Relaxed structures from a DFT study of an adlayer of OH on Si/Ti-terminated Ti5Si3(0001)

They can include metastable forms and reference structures, such as a clean host or a free molecule. Learned potentials proposed many of the starting structures, and made any amorphous part.

A slab (H6O6Si36Ti54, net moment 1.3 μB), relaxed in rev-vdW-DF2 with the first 48 atoms held:
102
Lattice="12.894 0 0 -6.447 11.1665 0 0 0 25" pbc="T T F"
Si 6.447 0.807 6
Si 2.525 1.458 6
Si 10.369 1.458 6
Ti 0 1.858 6
Ti 4.838 2.793 6
Ti 8.056 2.793 6
Si 0 4.529 6
Si 3.922 5.18 6
Si 8.972 5.18 6
Ti 6.447 5.58 6
Ti -1.609 6.515 6
Ti 1.609 6.515 6
Si 6.447 8.251 6
Si -2.525 8.902 6
Si 2.525 8.902 6
Ti 0 9.303 6
Ti -4.838 10.237 6
Ti 4.838 10.237 6
Ti 4.298 0 7.276
Ti 8.596 0 7.276
Ti -2.149 3.722 7.276
Ti 2.149 3.722 7.276
Ti -4.298 7.444 7.276
Ti 4.298 7.444 7.276
Ti 1.609 0.929 8.552
Ti 11.285 0.929 8.552
Ti 6.447 1.864 8.552
Si 3.922 2.264 8.552
Si 8.972 2.264 8.552
Si 0 2.915 8.552
Ti 4.838 4.651 8.552
Ti 8.056 4.651 8.552
Ti 0 5.586 8.552
Si -2.525 5.987 8.552
Si 2.525 5.987 8.552
Si 6.447 6.637 8.552
Ti -1.609 8.373 8.552
Ti 1.609 8.373 8.552
Ti 6.447 9.308 8.552
Si -3.922 9.709 8.552
Si 3.922 9.709 8.552
Si 0 10.36 8.552
Ti 4.298 0 9.829
Ti 8.596 0 9.829
Ti -2.149 3.722 9.829
Ti 2.149 3.722 9.829
Ti -4.298 7.444 9.829
Ti 4.298 7.444 9.829
Ti 6.432 5.546 11.035
Ti -0.004 9.249 11.05
Ti -4.873 10.263 11.038
Si 2.557 1.477 11.112
Ti -0.008 1.812 11.056
Ti 4.862 2.806 11.071
Ti 8.01 2.791 11.056
Si -0.009 4.472 11.112
Si 3.883 5.198 11.124
Si 8.985 5.169 11.084
Ti 1.575 6.517 11.062
Si 2.551 8.912 11.107
Ti 4.847 10.264 11.075
Si 6.439 0.755 11.187
Si 10.318 1.496 11.152
Ti -1.606 6.523 11.2
Si 6.436 8.212 11.2
Si -2.569 8.931 11.161
Ti 8.606 7.38 12.444
Ti 4.281 -0.001 12.5
Ti 2.16 3.701 12.507
Ti 4.263 7.445 12.498
Ti 2.149 11.128 12.502
Ti -2.165 3.779 12.555
Ti 0.052 5.633 13.434
Si 6.438 6.692 13.427
Ti 1.534 0.878 13.497
Ti 11.342 0.882 13.52
Si 9.026 2.211 13.523
Si -0.004 3.002 13.521
Ti 4.913 4.576 13.495
Ti 7.964 4.57 13.476
Ti 1.543 8.303 13.489
Si -3.902 9.661 13.476
Si -0.018 10.353 13.518
Si 3.871 2.22 13.576
Si 2.613 5.92 13.565
Ti -1.582 8.334 13.613
Si 3.873 9.678 13.585
Ti 6.444 1.86 13.834
Si -2.666 5.942 13.759
Ti 6.439 9.326 13.846
O 0.03 7.36 14.591
O 0.005 0.193 14.676
O 6.449 3.915 14.681
O -2.404 7.091 15.188
H -3.295 7.407 15.441
H 6.457 3.437 15.548
H -0.136 7.31 15.551
H 6.433 10.937 15.567
O 6.472 1.62 15.702
O 6.451 9.043 15.71
H 6.487 0.78 16.184
H 6.148 8.236 16.152

A slab (H9O9Si36Ti54, net moment 1.1 μB), relaxed in rev-vdW-DF2 with the first 48 atoms held:
108
Lattice="12.894 0 0 -6.447 11.1665 0 0 0 25" pbc="T T F"
Si 6.447 0.807 6
Si 2.525 1.458 6
Si 10.369 1.458 6
Ti 0 1.858 6
Ti 4.838 2.793 6
Ti 8.056 2.793 6
Si 0 4.529 6
Si 3.922 5.18 6
Si 8.972 5.18 6
Ti 6.447 5.58 6
Ti -1.609 6.515 6
Ti 1.609 6.515 6
Si 6.447 8.251 6
Si -2.525 8.902 6
Si 2.525 8.902 6
Ti 0 9.303 6
Ti -4.838 10.237 6
Ti 4.838 10.237 6
Ti 4.298 0 7.276
Ti 8.596 0 7.276
Ti -2.149 3.722 7.276
Ti 2.149 3.722 7.276
Ti -4.298 7.444 7.276
Ti 4.298 7.444 7.276
Ti 1.609 0.929 8.552
Ti 11.285 0.929 8.552
Ti 6.447 1.864 8.552
Si 3.922 2.264 8.552
Si 8.972 2.264 8.552
Si 0 2.915 8.552
Ti 4.838 4.651 8.552
Ti 8.056 4.651 8.552
Ti 0 5.586 8.552
Si -2.525 5.987 8.552
Si 2.525 5.987 8.552
Si 6.447 6.637 8.552
Ti -1.609 8.373 8.552
Ti 1.609 8.373 8.552
Ti 6.447 9.308 8.552
Si -3.922 9.709 8.552
Si 3.922 9.709 8.552
Si 0 10.36 8.552
Ti 4.298 0 9.829
Ti 8.596 0 9.829
Ti -2.149 3.722 9.829
Ti 2.149 3.722 9.829
Ti -4.298 7.444 9.829
Ti 4.298 7.444 9.829
Si 10.372 1.456 11.039
Ti 0.027 1.804 11.011
Ti 4.88 2.81 11.038
Ti 6.449 5.526 11.025
Ti -1.561 6.511 11.013
Ti 0.021 9.266 11.013
Ti 4.886 10.238 11.012
Ti 8.064 2.801 11.099
Si 3.901 5.187 11.073
Ti 1.598 6.519 11.097
Si -2.527 8.896 11.057
Si 6.47 0.769 11.191
Si 2.58 1.481 11.198
Si 0.01 4.466 11.224
Si 9.02 5.21 11.236
Si 6.455 8.191 11.2
Si 2.573 8.923 11.216
Ti -4.845 10.247 11.22
Ti -2.116 11.09 12.437
Ti 8.675 0.077 12.48
Ti 10.722 3.61 12.487
Ti 2.211 3.755 12.501
Ti 4.281 7.373 12.49
Ti -4.24 7.539 12.522
Ti 11.375 0.863 13.43
Si 0.05 2.923 13.41
Si -2.54 5.924 13.385
Si 6.479 6.664 13.424
Ti -1.459 8.297 13.43
Si 3.917 9.671 13.422
Si 0.066 10.382 13.402
Si 3.878 2.171 13.461
Ti 4.918 4.591 13.477
Si 2.572 5.952 13.638
Ti 1.585 0.842 13.681
Si 9.004 2.245 13.674
Ti 6.412 9.279 13.749
Si -3.68 9.67 13.76
Ti 6.455 1.846 13.926
Ti 8.061 4.651 13.94
Ti -0.001 5.558 13.913
Ti 1.63 8.371 13.928
O 12.801 0.124 14.647
O 6.301 3.791 14.703
O -0.109 7.494 14.684
O -4.065 10.645 15.19
H 6.26 10.917 15.551
O 6.401 1.393 15.713
H 6.355 3.728 15.679
O 8.423 4.941 15.73
O -0.157 5.137 15.716
H -0.062 7.444 15.662
O 1.949 8.686 15.726
O 6.645 9.049 15.663
H -4.746 10.155 15.724
H 6.532 0.518 16.11
H -0.101 4.244 16.089
H 9.283 5.199 16.1
H 6.713 8.164 16.058
H 2.773 9.026 16.108

A slab (H9O9Si36Ti54, net moment 1.1 μB), relaxed in rev-vdW-DF2 with the first 48 atoms held:
108
Lattice="12.894 0 0 -6.447 11.1665 0 0 0 25" pbc="T T F"
Si 6.447 0.807 6
Si 2.525 1.458 6
Si 10.369 1.458 6
Ti 0 1.858 6
Ti 4.838 2.793 6
Ti 8.056 2.793 6
Si 0 4.529 6
Si 3.922 5.18 6
Si 8.972 5.18 6
Ti 6.447 5.58 6
Ti -1.609 6.515 6
Ti 1.609 6.515 6
Si 6.447 8.251 6
Si -2.525 8.902 6
Si 2.525 8.902 6
Ti 0 9.303 6
Ti -4.838 10.237 6
Ti 4.838 10.237 6
Ti 4.298 0 7.276
Ti 8.596 0 7.276
Ti -2.149 3.722 7.276
Ti 2.149 3.722 7.276
Ti -4.298 7.444 7.276
Ti 4.298 7.444 7.276
Ti 1.609 0.929 8.552
Ti 11.285 0.929 8.552
Ti 6.447 1.864 8.552
Si 3.922 2.264 8.552
Si 8.972 2.264 8.552
Si 0 2.915 8.552
Ti 4.838 4.651 8.552
Ti 8.056 4.651 8.552
Ti 0 5.586 8.552
Si -2.525 5.987 8.552
Si 2.525 5.987 8.552
Si 6.447 6.637 8.552
Ti -1.609 8.373 8.552
Ti 1.609 8.373 8.552
Ti 6.447 9.308 8.552
Si -3.922 9.709 8.552
Si 3.922 9.709 8.552
Si 0 10.36 8.552
Ti 4.298 0 9.829
Ti 8.596 0 9.829
Ti -2.149 3.722 9.829
Ti 2.149 3.722 9.829
Ti -4.298 7.444 9.829
Ti 4.298 7.444 9.829
Si 2.538 1.453 11.047
Ti -0.021 1.808 11.019
Ti 8.008 2.787 11.026
Si 8.985 5.175 11.047
Ti 6.426 5.53 11.019
Ti 1.561 6.509 11.026
Si 2.537 8.897 11.047
Ti -0.021 9.252 11.018
Ti -4.886 10.231 11.026
Si 6.419 0.755 11.174
Si 10.314 1.491 11.206
Ti 4.852 2.817 11.212
Si -0.028 4.477 11.174
Si 3.867 5.213 11.206
Ti -1.595 6.539 11.212
Si 6.419 8.199 11.174
Si -2.58 8.935 11.205
Ti 4.852 10.261 11.212
Ti 2.114 3.644 12.438
Ti 8.561 7.366 12.439
Ti 2.114 11.088 12.438
Ti 4.241 0.071 12.53
Ti 10.688 3.793 12.53
Ti 4.241 7.515 12.53
Ti 1.482 0.823 13.38
Si -0.055 2.914 13.437
Ti 7.929 4.545 13.38
Si 6.392 6.636 13.437
Ti 1.482 8.267 13.38
Si -0.055 10.358 13.437
Si 9.026 2.175 13.458
Si 2.579 5.897 13.458
Si -3.868 9.619 13.458
Ti 11.305 0.833 13.674
Ti 6.479 1.811 13.731
Si 3.699 2.219 13.735
Ti 4.858 4.555 13.675
Ti 0.032 5.534 13.731
Si -2.748 5.941 13.735
Ti -1.589 8.278 13.674
Ti 6.479 9.256 13.731
Si 3.7 9.664 13.735
O 0.092 0.091 14.624
O 6.539 3.814 14.624
O 0.092 7.536 14.624
O 4.064 3.182 15.181
O -2.383 6.904 15.181
O 4.064 10.626 15.181
H 6.649 3.437 15.527
H 0.202 7.161 15.527
H -6.245 10.883 15.527
O 6.256 1.601 15.653
H 4.747 2.691 15.711
O -0.191 5.322 15.653
H -1.7 6.413 15.71
O 6.256 9.044 15.653
H 4.747 10.135 15.711
H 6.257 0.722 16.065
H -0.191 4.444 16.064
H 6.257 8.166 16.065

A slab (H9O9Si36Ti54, net moment 1.1 μB), relaxed in rev-vdW-DF2 with the first 48 atoms held:
108
Lattice="12.894 0 0 -6.447 11.1665 0 0 0 25" pbc="T T F"
Si 6.447 0.807 6
Si 2.525 1.458 6
Si 10.369 1.458 6
Ti 0 1.858 6
Ti 4.838 2.793 6
Ti 8.056 2.793 6
Si 0 4.529 6
Si 3.922 5.18 6
Si 8.972 5.18 6
Ti 6.447 5.58 6
Ti -1.609 6.515 6
Ti 1.609 6.515 6
Si 6.447 8.251 6
Si -2.525 8.902 6
Si 2.525 8.902 6
Ti 0 9.303 6
Ti -4.838 10.237 6
Ti 4.838 10.237 6
Ti 4.298 0 7.276
Ti 8.596 0 7.276
Ti -2.149 3.722 7.276
Ti 2.149 3.722 7.276
Ti -4.298 7.444 7.276
Ti 4.298 7.444 7.276
Ti 1.609 0.929 8.552
Ti 11.285 0.929 8.552
Ti 6.447 1.864 8.552
Si 3.922 2.264 8.552
Si 8.972 2.264 8.552
Si 0 2.915 8.552
Ti 4.838 4.651 8.552
Ti 8.056 4.651 8.552
Ti 0 5.586 8.552
Si -2.525 5.987 8.552
Si 2.525 5.987 8.552
Si 6.447 6.637 8.552
Ti -1.609 8.373 8.552
Ti 1.609 8.373 8.552
Ti 6.447 9.308 8.552
Si -3.922 9.709 8.552
Si 3.922 9.709 8.552
Si 0 10.36 8.552
Ti 4.298 0 9.829
Ti 8.596 0 9.829
Ti -2.149 3.722 9.829
Ti 2.149 3.722 9.829
Ti -4.298 7.444 9.829
Ti 4.298 7.444 9.829
Ti 0.014 1.798 11.019
Ti 4.884 2.793 11.034
Ti 6.458 5.535 11.021
Ti -1.56 6.504 11.009
Si -2.526 8.896 11.04
Ti 0.03 9.258 11.009
Ti 4.881 10.245 11.029
Si 10.355 1.461 11.051
Ti 8.053 2.804 11.092
Si 3.907 5.176 11.063
Si 6.474 0.76 11.195
Si 2.579 1.493 11.215
Si 0.011 4.462 11.201
Si 9.02 5.209 11.231
Ti 1.591 6.528 11.218
Si 6.47 8.207 11.176
Si 2.577 8.924 11.19
Ti -4.84 10.257 11.219
Ti 4.327 7.379 12.438
Ti -2.118 11.075 12.437
Ti 8.669 0.041 12.492
Ti 10.729 3.631 12.492
Ti 2.199 3.792 12.537
Ti -4.234 7.547 12.515
Ti 11.363 0.851 13.427
Si 3.862 2.165 13.443
Si 0.038 2.923 13.437
Ti 4.975 4.565 13.425
Si -2.54 5.938 13.404
Si 6.497 6.657 13.423
Ti -1.472 8.286 13.384
Si 0.071 10.364 13.407
Si 3.879 9.627 13.477
Si 9.005 2.234 13.642
Ti 1.578 0.84 13.684
Ti -0.034 5.548 13.74
Si 2.758 5.941 13.739
Ti 1.595 8.281 13.675
Ti 6.413 9.267 13.742
Si -3.692 9.673 13.764
Ti 6.45 1.829 13.902
Ti 8.072 4.642 13.938
O 12.787 0.108 14.639
O -0.082 7.556 14.635
O 6.324 3.766 14.678
O 2.387 6.904 15.183
O -4.072 10.646 15.198
H -0.187 7.179 15.537
H 6.237 10.915 15.547
O 6.283 1.404 15.697
H 6.339 3.688 15.655
O 8.405 4.948 15.734
O 0.174 5.335 15.666
H 1.704 6.417 15.716
O 6.662 9.038 15.652
H -4.758 10.15 15.722
H 6.142 0.524 16.077
H 0.202 4.452 16.07
H 9.248 5.252 16.107
H 6.714 8.154 16.05

A slab (H9O9Si36Ti54, net moment 1.1 μB), relaxed in rev-vdW-DF2 with the first 48 atoms held:
108
Lattice="12.894 0 0 -6.447 11.1665 0 0 0 25" pbc="T T F"
Si 6.447 0.807 6
Si 2.525 1.458 6
Si 10.369 1.458 6
Ti 0 1.858 6
Ti 4.838 2.793 6
Ti 8.056 2.793 6
Si 0 4.529 6
Si 3.922 5.18 6
Si 8.972 5.18 6
Ti 6.447 5.58 6
Ti -1.609 6.515 6
Ti 1.609 6.515 6
Si 6.447 8.251 6
Si -2.525 8.902 6
Si 2.525 8.902 6
Ti 0 9.303 6
Ti -4.838 10.237 6
Ti 4.838 10.237 6
Ti 4.298 0 7.276
Ti 8.596 0 7.276
Ti -2.149 3.722 7.276
Ti 2.149 3.722 7.276
Ti -4.298 7.444 7.276
Ti 4.298 7.444 7.276
Ti 1.609 0.929 8.552
Ti 11.285 0.929 8.552
Ti 6.447 1.864 8.552
Si 3.922 2.264 8.552
Si 8.972 2.264 8.552
Si 0 2.915 8.552
Ti 4.838 4.651 8.552
Ti 8.056 4.651 8.552
Ti 0 5.586 8.552
Si -2.525 5.987 8.552
Si 2.525 5.987 8.552
Si 6.447 6.637 8.552
Ti -1.609 8.373 8.552
Ti 1.609 8.373 8.552
Ti 6.447 9.308 8.552
Si -3.922 9.709 8.552
Si 3.922 9.709 8.552
Si 0 10.36 8.552
Ti 4.298 0 9.829
Ti 8.596 0 9.829
Ti -2.149 3.722 9.829
Ti 2.149 3.722 9.829
Ti -4.298 7.444 9.829
Ti 4.298 7.444 9.829
Si 10.357 1.459 11.045
Ti 0.014 1.798 11.011
Ti 4.883 2.794 11.035
Ti 6.453 5.533 11.023
Ti -1.56 6.507 11.008
Ti 0.034 9.258 11.015
Ti 4.889 10.249 11.019
Ti 8.055 2.804 11.092
Si 3.903 5.17 11.058
Si -2.522 8.894 11.058
Si 6.472 0.763 11.19
Si 2.578 1.494 11.215
Si 0.013 4.465 11.209
Si 9.018 5.21 11.231
Ti 1.608 6.532 11.213
Si 6.465 8.204 11.182
Si 2.583 8.932 11.174
Ti -4.839 10.254 11.227
Ti 4.309 7.363 12.436
Ti -2.119 11.083 12.437
Ti 8.663 0.049 12.486
Ti 10.72 3.62 12.484
Ti 2.194 3.793 12.544
Ti -4.24 7.543 12.519
Ti 11.365 0.854 13.421
Si 3.857 2.168 13.442
Si 0.035 2.903 13.42
Ti 4.944 4.575 13.437
Si -2.546 5.935 13.392
Si 6.487 6.656 13.421
Ti -1.447 8.27 13.422
Si 3.885 9.636 13.45
Si 0.058 10.373 13.421
Ti 1.594 8.333 13.616
Ti 1.579 0.833 13.68
Si 9 2.236 13.652
Ti 6.412 9.262 13.749
Ti -0.055 5.52 13.802
Si 2.697 5.942 13.778
Si -3.68 9.666 13.763
Ti 6.446 1.843 13.892
Ti 8.066 4.643 13.943
O 12.788 0.089 14.635
O 0 7.496 14.62
O 6.309 3.782 14.682
O 2.462 7.084 15.178
O -4.071 10.645 15.194
H 3.353 7.415 15.411
O -0.082 5.193 15.65
H 0.063 7.201 15.555
H 6.242 10.955 15.564
O 6.276 1.42 15.689
H 6.317 3.671 15.656
O 8.426 4.944 15.732
O 6.675 9.009 15.656
H -4.758 10.147 15.714
H 6.842 8.119 16.01
H 6.125 0.541 16.069
H -0.012 4.32 16.064
H 9.29 5.195 16.097

A slab (H12O12Si36Ti54, net moment 1.2 μB), relaxed in rev-vdW-DF2 with the first 48 atoms held:
114
Lattice="12.894 0 0 -6.447 11.1665 0 0 0 25" pbc="T T F"
Si 6.447 0.807 6
Si 2.525 1.458 6
Si 10.369 1.458 6
Ti 0 1.858 6
Ti 4.838 2.793 6
Ti 8.056 2.793 6
Si 0 4.529 6
Si 3.922 5.18 6
Si 8.972 5.18 6
Ti 6.447 5.58 6
Ti -1.609 6.515 6
Ti 1.609 6.515 6
Si 6.447 8.251 6
Si -2.525 8.902 6
Si 2.525 8.902 6
Ti 0 9.303 6
Ti -4.838 10.237 6
Ti 4.838 10.237 6
Ti 4.298 0 7.276
Ti 8.596 0 7.276
Ti -2.149 3.722 7.276
Ti 2.149 3.722 7.276
Ti -4.298 7.444 7.276
Ti 4.298 7.444 7.276
Ti 1.609 0.929 8.552
Ti 11.285 0.929 8.552
Ti 6.447 1.864 8.552
Si 3.922 2.264 8.552
Si 8.972 2.264 8.552
Si 0 2.915 8.552
Ti 4.838 4.651 8.552
Ti 8.056 4.651 8.552
Ti 0 5.586 8.552
Si -2.525 5.987 8.552
Si 2.525 5.987 8.552
Si 6.447 6.637 8.552
Ti -1.609 8.373 8.552
Ti 1.609 8.373 8.552
Ti 6.447 9.308 8.552
Si -3.922 9.709 8.552
Si 3.922 9.709 8.552
Si 0 10.36 8.552
Ti 4.298 0 9.829
Ti 8.596 0 9.829
Ti -2.149 3.722 9.829
Ti 2.149 3.722 9.829
Ti -4.298 7.444 9.829
Ti 4.298 7.444 9.829
Ti -0.021 1.801 11
Ti 6.421 5.547 11.003
Ti 1.557 6.511 10.997
Si 2.535 8.886 11.023
Ti -0.014 9.255 11.009
Ti -4.9 10.232 11.016
Si 2.514 1.453 11.058
Si 10.335 1.471 11.132
Ti 4.882 2.828 11.061
Ti 8.013 2.77 11.14
Si 3.86 5.202 11.136
Si 8.981 5.162 11.12
Si 6.419 0.759 11.157
Ti -1.557 6.541 11.209
Si 6.428 8.198 11.178
Si -2.573 8.948 11.215
Ti 4.834 10.237 11.203
Si 0.022 4.434 11.252
Ti 8.583 7.381 12.428
Ti 2.145 11.061 12.395
Ti 4.208 0.203 12.494
Ti 10.709 3.722 12.539
Ti 4.261 7.541 12.518
Ti 2.36 3.519 12.594
Si 0.032 2.929 13.395
Ti 4.858 4.63 13.444
Si 2.566 5.945 13.381
Si 6.412 6.635 13.418
Ti 1.487 8.301 13.363
Si -3.834 9.627 13.425
Si -0.072 10.398 13.416
Ti 1.426 0.718 13.48
Ti 11.304 0.864 13.569
Ti 6.479 1.834 13.645
Si 9.053 2.1 13.585
Ti 7.939 4.631 13.685
Si -2.672 5.944 13.651
Ti -1.567 8.285 13.662
Ti 0.073 5.531 13.751
Ti 6.527 9.227 13.813
Si 3.73 9.666 13.802
Si 3.772 1.584 14.507
O 6.238 3.651 14.522
O 12.813 0.001 14.621
O 3.51 3.33 14.573
O 0.117 7.532 14.626
O 8.155 1.871 15.131
H 2.878 3.665 15.244
O -2.351 6.869 15.155
O 3.954 10.832 15.18
H 9.519 0.027 15.413
O 2.348 1.255 15.487
H 6.306 3.724 15.498
O 5.081 1.531 15.643
O 8.262 4.6 15.597
H 0.237 7.27 15.562
H 6.265 10.962 15.576
H 8.214 2.713 15.657
O -0.188 5.287 15.671
H -1.635 6.385 15.652
O 6.608 8.896 15.663
H 5.363 0.61 15.811
H 2.403 0.446 16.03
H -0.347 4.389 16.005
H 8.97 5.125 16.005
H 6.754 8.006 16.021

A slab (H12O12Si36Ti54, net moment 1.2 μB), relaxed in rev-vdW-DF2 with the first 48 atoms held:
114
Lattice="12.894 0 0 -6.447 11.1665 0 0 0 25" pbc="T T F"
Si 6.447 0.807 6
Si 2.525 1.458 6
Si 10.369 1.458 6
Ti 0 1.858 6
Ti 4.838 2.793 6
Ti 8.056 2.793 6
Si 0 4.529 6
Si 3.922 5.18 6
Si 8.972 5.18 6
Ti 6.447 5.58 6
Ti -1.609 6.515 6
Ti 1.609 6.515 6
Si 6.447 8.251 6
Si -2.525 8.902 6
Si 2.525 8.902 6
Ti 0 9.303 6
Ti -4.838 10.237 6
Ti 4.838 10.237 6
Ti 4.298 0 7.276
Ti 8.596 0 7.276
Ti -2.149 3.722 7.276
Ti 2.149 3.722 7.276
Ti -4.298 7.444 7.276
Ti 4.298 7.444 7.276
Ti 1.609 0.929 8.552
Ti 11.285 0.929 8.552
Ti 6.447 1.864 8.552
Si 3.922 2.264 8.552
Si 8.972 2.264 8.552
Si 0 2.915 8.552
Ti 4.838 4.651 8.552
Ti 8.056 4.651 8.552
Ti 0 5.586 8.552
Si -2.525 5.987 8.552
Si 2.525 5.987 8.552
Si 6.447 6.637 8.552
Ti -1.609 8.373 8.552
Ti 1.609 8.373 8.552
Ti 6.447 9.308 8.552
Si -3.922 9.709 8.552
Si 3.922 9.709 8.552
Si 0 10.36 8.552
Ti 4.298 0 9.829
Ti 8.596 0 9.829
Ti -2.149 3.722 9.829
Ti 2.149 3.722 9.829
Ti -4.298 7.444 9.829
Ti 4.298 7.444 9.829
Ti -0.005 1.824 11.025
Ti 8.028 2.8 11.021
Ti 6.412 5.546 11.02
Ti 1.583 6.526 11.04
Ti 0.018 9.276 11.026
Ti 4.865 10.258 11.016
Si 6.451 0.78 11.133
Si 2.537 1.45 11.12
Si -0.008 4.493 11.137
Si 8.968 5.191 11.134
Si 6.429 8.212 11.146
Si -2.526 8.912 11.128
Si 10.332 1.487 11.187
Ti 4.849 2.818 11.175
Si 3.867 5.201 11.158
Ti -1.584 6.524 11.151
Si 2.565 8.919 11.165
Ti -4.852 10.228 11.178
Ti 2.106 3.693 12.428
Ti 8.56 7.483 12.446
Ti 4.348 0.015 12.458
Ti -2.148 3.765 12.49
Ti 4.284 7.439 12.467
Ti 2.138 11.161 12.457
Si 8.982 2.26 13.416
Si 6.411 6.631 13.422
Si 3.919 9.717 13.419
Si 0.006 2.887 13.452
Si 2.597 5.919 13.482
Si 0.011 10.333 13.468
Ti 1.526 0.791 13.607
Si 3.717 2.193 13.624
Ti 4.865 4.55 13.624
Si -2.688 5.974 13.587
Ti -1.495 8.265 13.609
Si -3.697 9.647 13.632
Ti 0.062 5.515 13.749
Ti 6.48 1.813 13.765
Ti 8.014 4.646 13.771
Ti 6.405 9.256 13.756
Ti 11.237 0.95 13.864
Ti 1.677 8.381 13.852
O 6.412 3.712 14.613
O 0.056 7.413 14.601
O 6.427 11.155 14.62
O 3.973 3.157 15.094
O -2.368 6.873 15.102
O -4.023 10.601 15.101
O 6.144 1.463 15.616
H 6.545 3.708 15.586
O 8.334 5.023 15.578
O -0.33 5.173 15.6
H -1.676 6.349 15.601
H 0.17 7.381 15.577
O 6.756 8.899 15.609
H -4.684 10.094 15.645
H 6.327 11.099 15.595
O 10.869 1.165 15.676
H 4.636 2.679 15.657
O 2.03 8.615 15.657
H 6.016 0.555 15.938
H -0.499 4.271 15.921
H 8.961 5.694 15.903
H 6.895 7.99 15.924
H 10.071 1.576 16.045
H 2.802 9.053 16.05

A slab (H12O12Si36Ti54, net moment 1.2 μB), relaxed in rev-vdW-DF2 with the first 48 atoms held:
114
Lattice="12.894 0 0 -6.447 11.1665 0 0 0 25" pbc="T T F"
Si 6.447 0.807 6
Si 2.525 1.458 6
Si 10.369 1.458 6
Ti 0 1.858 6
Ti 4.838 2.793 6
Ti 8.056 2.793 6
Si 0 4.529 6
Si 3.922 5.18 6
Si 8.972 5.18 6
Ti 6.447 5.58 6
Ti -1.609 6.515 6
Ti 1.609 6.515 6
Si 6.447 8.251 6
Si -2.525 8.902 6
Si 2.525 8.902 6
Ti 0 9.303 6
Ti -4.838 10.237 6
Ti 4.838 10.237 6
Ti 4.298 0 7.276
Ti 8.596 0 7.276
Ti -2.149 3.722 7.276
Ti 2.149 3.722 7.276
Ti -4.298 7.444 7.276
Ti 4.298 7.444 7.276
Ti 1.609 0.929 8.552
Ti 11.285 0.929 8.552
Ti 6.447 1.864 8.552
Si 3.922 2.264 8.552
Si 8.972 2.264 8.552
Si 0 2.915 8.552
Ti 4.838 4.651 8.552
Ti 8.056 4.651 8.552
Ti 0 5.586 8.552
Si -2.525 5.987 8.552
Si 2.525 5.987 8.552
Si 6.447 6.637 8.552
Ti -1.609 8.373 8.552
Ti 1.609 8.373 8.552
Ti 6.447 9.308 8.552
Si -3.922 9.709 8.552
Si 3.922 9.709 8.552
Si 0 10.36 8.552
Ti 4.298 0 9.829
Ti 8.596 0 9.829
Ti -2.149 3.722 9.829
Ti 2.149 3.722 9.829
Ti -4.298 7.444 9.829
Ti 4.298 7.444 9.829
Ti -0.021 1.799 11.001
Ti 6.421 5.546 11.002
Ti 1.557 6.51 10.996
Si 2.535 8.886 11.024
Ti -0.013 9.252 10.999
Ti -4.901 10.232 11.016
Si 2.513 1.453 11.055
Si 10.334 1.468 11.133
Ti 4.885 2.829 11.069
Ti 8.015 2.77 11.134
Si 3.86 5.202 11.142
Si 8.983 5.162 11.113
Si 6.419 0.758 11.177
Ti -1.555 6.54 11.206
Si 6.426 8.198 11.178
Si -2.574 8.947 11.214
Ti 4.834 10.236 11.204
Si 0.022 4.434 11.252
Ti 8.58 7.379 12.427
Ti 2.142 11.059 12.402
Ti 4.203 0.203 12.49
Ti 10.707 3.716 12.535
Ti 4.259 7.539 12.519
Ti 2.358 3.515 12.591
Si 0.032 2.926 13.399
Si 2.561 5.945 13.378
Si 6.409 6.634 13.42
Ti 1.479 8.301 13.364
Si -3.835 9.626 13.423
Si -0.08 10.393 13.394
Ti 1.422 0.716 13.476
Ti 4.86 4.624 13.456
Ti 11.305 0.862 13.571
Si 9.051 2.098 13.584
Ti 7.941 4.626 13.624
Si -2.675 5.936 13.648
Ti 6.472 1.821 13.713
Ti -1.575 8.28 13.664
Ti 0.069 5.531 13.75
Ti 6.526 9.225 13.812
Si 3.729 9.662 13.804
Si 3.768 1.58 14.496
O 12.815 -0.001 14.622
O 3.483 3.336 14.579
O 6.24 3.671 14.556
O 0.108 7.534 14.629
O 8.179 1.89 15.151
H 2.792 3.666 15.192
O -2.365 6.857 15.155
O 3.954 10.83 15.181
H 9.519 0.025 15.415
H 6.576 3.973 15.44
O 2.378 1.233 15.513
O 5.114 1.429 15.562
O 8.224 4.607 15.584
H 0.225 7.274 15.566
H 6.273 10.96 15.578
H 8.258 2.738 15.663
O -0.194 5.284 15.671
H -1.649 6.373 15.652
O 6.602 8.896 15.665
H 2.459 0.389 15.995
H -0.366 4.385 15.997
H 8.853 5.208 16.017
H 6.735 8.002 16.018
H 5.189 2.037 16.323
